Relaxed point defects in Y2Mg3N4 (P63/mmc)

Each is one defect in a periodic cell, named by the atoms that it adds and removes. Nearby atoms may have rearranged, and its site needn't be the most stable one. Unless it was free, the lattice is the bulk crystal's, which may come from another functional.

Mg in place of one N atom (Mg43N55Y28, charge +4, atomic moments summing to 0.4 μB), relaxed in r2SCAN:
126
Lattice="1.7316 8.9975 0 8.6579 2.9992 0 3.4631 0 -23.3432" pbc="T T T"
N 5.203 2.982 -23.294
N 8.662 2.984 -23.292
N 6.937 5.989 -23.321
N 10.397 5.991 -23.293
N 5.186 8.99 -23.295
N 8.659 8.999 -23.301
N 12.119 8.992 -23.301
Y 6.97 1.996 -21.96
Y 5.198 4.987 -21.975
Y 8.629 5.001 -21.992
Y 6.933 7.96 -22.009
Y 10.361 8.012 -21.951
Y 12.104 10.94 -21.982
Y 12.12 5.01 -21.915
N 7.013 4.03 -20.539
N 5.192 6.91 -20.533
N 8.58 7.04 -20.539
N 12.125 6.901 -20.352
N 10.383 9.993 -20.449
N 5.079 1.038 -20.279
N 10.509 4.045 -20.268
Mg 5.19 8.757 -19.74
Mg 5.467 3.114 -19.618
Mg 6.929 5.997 -19.577
Mg 10.136 6.137 -19.625
Mg 12.15 8.958 -19.562
Mg 8.707 3.043 -19.549
Mg 8.564 8.982 -19.546
Mg 3.463 2.13 -18.774
N 5.057 2.954 -17.56
N 10.525 5.941 -17.561
Mg 10.37 9.99 -17.649
N 8.538 2.952 -17.478
N 6.961 5.976 -17.492
N 8.721 8.9 -17.477
N 12.136 9.133 -17.479
Mg 6.856 3.988 -17.386
Mg 8.704 6.933 -17.395
Mg 3.455 4.191 -17.289
Mg 5.25 6.899 -17.299
Mg 5.448 1.033 -17.165
Mg 10.131 4.018 -17.188
Mg 8.553 2.881 -15.404
Mg 5.145 3.033 -15.393
Mg 6.977 5.978 -15.401
Mg 10.439 6.014 -15.391
Mg 8.778 8.92 -15.397
Mg 12.066 9.11 -15.393
Mg 5.198 9.001 -15.254
N 10.365 3.975 -14.732
N 6.958 9.991 -14.74
N 3.458 4.043 -14.603
N 6.895 3.983 -14.562
N 5.215 7.015 -14.631
N 8.695 6.963 -14.553
N 10.379 9.983 -14.443
Y 6.922 1.982 -13.07
Y 5.192 4.997 -13.093
Y 8.65 4.982 -13.097
Y 6.952 7.969 -13.063
Y 3.463 2.018 -13.028
Y 10.397 7.993 -13.047
Y 12.089 10.98 -13.031
N 6.939 5.995 -11.753
N 5.207 9.008 -11.759
N 5.177 2.995 -11.743
N 8.655 2.996 -11.732
N 3.48 6.003 -11.718
N 10.409 5.968 -11.738
N 8.644 8.985 -11.719
Y 1.722 0.993 -10.241
Y 3.464 3.993 -10.232
Y 6.924 3.991 -10.249
Y 5.191 6.984 -10.246
Y 8.652 6.988 -10.241
Y 6.924 9.985 -10.246
Y 10.381 9.986 -10.23
N 3.464 1.991 -8.883
N 6.929 1.996 -8.892
N 5.2 4.993 -8.892
N 8.658 4.992 -8.89
N 3.467 7.99 -8.889
N 6.927 7.99 -8.889
N 10.389 7.99 -8.889
Mg 5.199 2.99 -7.894
Mg 8.656 2.996 -7.893
Mg 3.465 5.994 -7.893
Mg 6.926 5.993 -7.894
Mg 10.392 5.991 -7.892
Mg 5.195 8.991 -7.893
Mg 8.652 8.99 -7.893
Mg 3.466 1.994 -5.84
N 1.732 2.993 -5.842
N 5.198 2.994 -5.843
N 8.658 2.994 -5.843
Mg 5.196 4.992 -5.837
Mg 8.659 4.992 -5.839
N 3.463 5.992 -5.845
N 6.927 5.992 -5.844
Mg 3.463 7.992 -5.838
Mg 6.924 7.99 -5.834
Mg 10.39 7.99 -5.841
N 5.194 8.993 -5.842
N 8.657 8.989 -5.844
Mg 8.66 10.988 -5.831
Mg 1.726 2.989 -3.788
Mg 5.201 2.997 -3.789
Mg 8.66 3 -3.787
Mg 3.463 5.991 -3.792
Mg 6.933 5.985 -3.789
Mg 5.185 8.995 -3.791
Mg 8.659 8.982 -3.792
N 3.465 1.993 -2.805
N 1.733 4.988 -2.803
N 5.198 4.993 -2.805
N 8.658 4.991 -2.799
N 3.463 7.991 -2.806
N 6.928 7.989 -2.805
N 8.66 10.986 -2.807
Y 3.456 3.985 -1.458
Y 1.726 6.986 -1.458
Y 5.197 6.99 -1.462
Y 6.917 9.983 -1.461
Y 1.725 0.996 -1.425
Y 6.929 3.986 -1.428
Y 8.65 6.985 -1.428

Mg in place of one Y atom (Mg43N56Y27, charge -1), loosely relaxed in r2SCAN:
126
Lattice="1.7316 8.9975 0 8.6579 2.9992 0 3.4631 0 -23.3432" pbc="T T T"
Mg 12.127 5.003 -21.978
Y 6.892 1.995 -21.914
Y 5.183 4.962 -21.921
Y 8.696 5.004 -21.917
Y 6.904 8.031 -21.915
Y 10.414 7.966 -21.914
Y 12.131 11.032 -21.915
N 5.205 0.994 -20.505
N 6.913 3.995 -20.512
N 10.377 3.989 -20.499
N 5.192 7.009 -20.512
N 8.663 6.988 -20.512
N 12.119 7.01 -20.504
N 10.383 9.993 -20.514
Mg 5.137 2.966 -19.619
Mg 8.65 2.993 -19.592
Mg 6.923 5.997 -19.6
Mg 10.445 5.96 -19.619
Mg 8.661 8.993 -19.592
Mg 12.119 9.001 -19.592
Mg 5.194 9.062 -19.618
Mg 5.198 0.994 -17.561
Mg 3.46 4.004 -17.563
Mg 6.908 3.994 -17.576
Mg 10.379 3.993 -17.563
Mg 5.196 7.011 -17.581
Mg 8.665 6.986 -17.579
N 5.183 2.991 -17.528
N 8.644 2.996 -17.522
N 6.923 5.996 -17.53
N 10.395 5.991 -17.529
N 5.192 9.005 -17.529
N 8.66 8.986 -17.522
N 12.124 9.003 -17.522
Mg 10.386 9.995 -17.541
Mg 5.189 2.996 -15.472
Mg 8.648 3.003 -15.469
Mg 3.47 5.999 -15.469
Mg 6.923 5.996 -15.474
Mg 10.39 5.994 -15.473
Mg 5.192 8.999 -15.473
Mg 8.654 8.986 -15.468
N 3.46 3.998 -14.497
N 6.921 3.998 -14.495
N 10.385 3.997 -14.496
N 5.193 6.999 -14.497
N 8.655 6.995 -14.497
N 6.923 9.995 -14.497
N 10.386 9.996 -14.504
Y 3.465 1.999 -13.099
Y 6.928 1.995 -13.101
Y 5.195 5.001 -13.102
Y 8.658 5.002 -13.101
Y 6.925 7.996 -13.101
Y 10.39 7.999 -13.102
Y 12.12 10.993 -13.101
N 5.196 3.001 -11.673
N 8.657 3 -11.672
N 3.46 5.995 -11.669
N 6.925 5.997 -11.67
N 10.39 5.999 -11.673
N 5.191 8.996 -11.672
N 8.655 8.994 -11.669
Y 5.192 6.997 -10.251
Y 6.921 10 -10.251
Y 10.386 9.998 -10.253
Y 1.729 1.002 -10.249
Y 3.462 3.994 -10.25
Y 6.925 3.999 -10.249
Y 8.657 6.994 -10.25
N 3.464 1.999 -8.842
N 6.926 1.998 -8.846
N 5.195 4.999 -8.846
N 8.659 4.998 -8.841
N 3.464 7.998 -8.847
N 6.927 7.998 -8.848
N 10.392 7.998 -8.848
Mg 5.196 3.001 -7.88
Mg 8.656 2.997 -7.881
Mg 3.463 6 -7.88
Mg 6.924 6.001 -7.881
Mg 10.391 6.001 -7.88
Mg 5.195 8.997 -7.879
Mg 8.658 8.997 -7.881
Mg 3.465 2 -5.791
N 1.732 3 -5.821
N 5.195 3.001 -5.822
N 8.657 3.001 -5.822
Mg 5.195 5 -5.789
Mg 8.658 4.999 -5.803
N 3.463 6 -5.824
N 6.927 6 -5.823
Mg 3.463 7.999 -5.79
Mg 6.926 7.999 -5.789
Mg 10.39 7.998 -5.791
N 5.194 9 -5.822
N 8.658 8.998 -5.824
Mg 8.658 10.996 -5.79
Mg 3.463 6 -3.75
Mg 1.731 3.001 -3.747
Mg 5.198 3.004 -3.746
Mg 8.658 3 -3.747
Mg 6.925 5.998 -3.748
Mg 5.192 9.001 -3.746
Mg 8.657 8.993 -3.748
N 3.465 1.999 -2.83
N 1.732 5 -2.838
N 5.193 4.998 -2.835
N 8.657 4.998 -2.824
N 3.465 7.998 -2.835
N 6.927 7.998 -2.834
N 8.656 10.995 -2.836
Y 1.711 1.01 -1.379
Y 3.447 3.998 -1.394
Y 6.946 4.005 -1.376
Y 1.731 7.009 -1.395
Y 5.202 6.993 -1.392
Y 8.662 6.978 -1.378
Y 6.929 9.997 -1.402
N 1.738 3.002 -0.012
N 5.205 3.004 -0.003
N 3.463 5.998 -0.002
N 6.911 6.004 -0.019
N 1.73 8.978 -0.013
N 5.182 9.012 -0.002
N 8.654 8.98 0
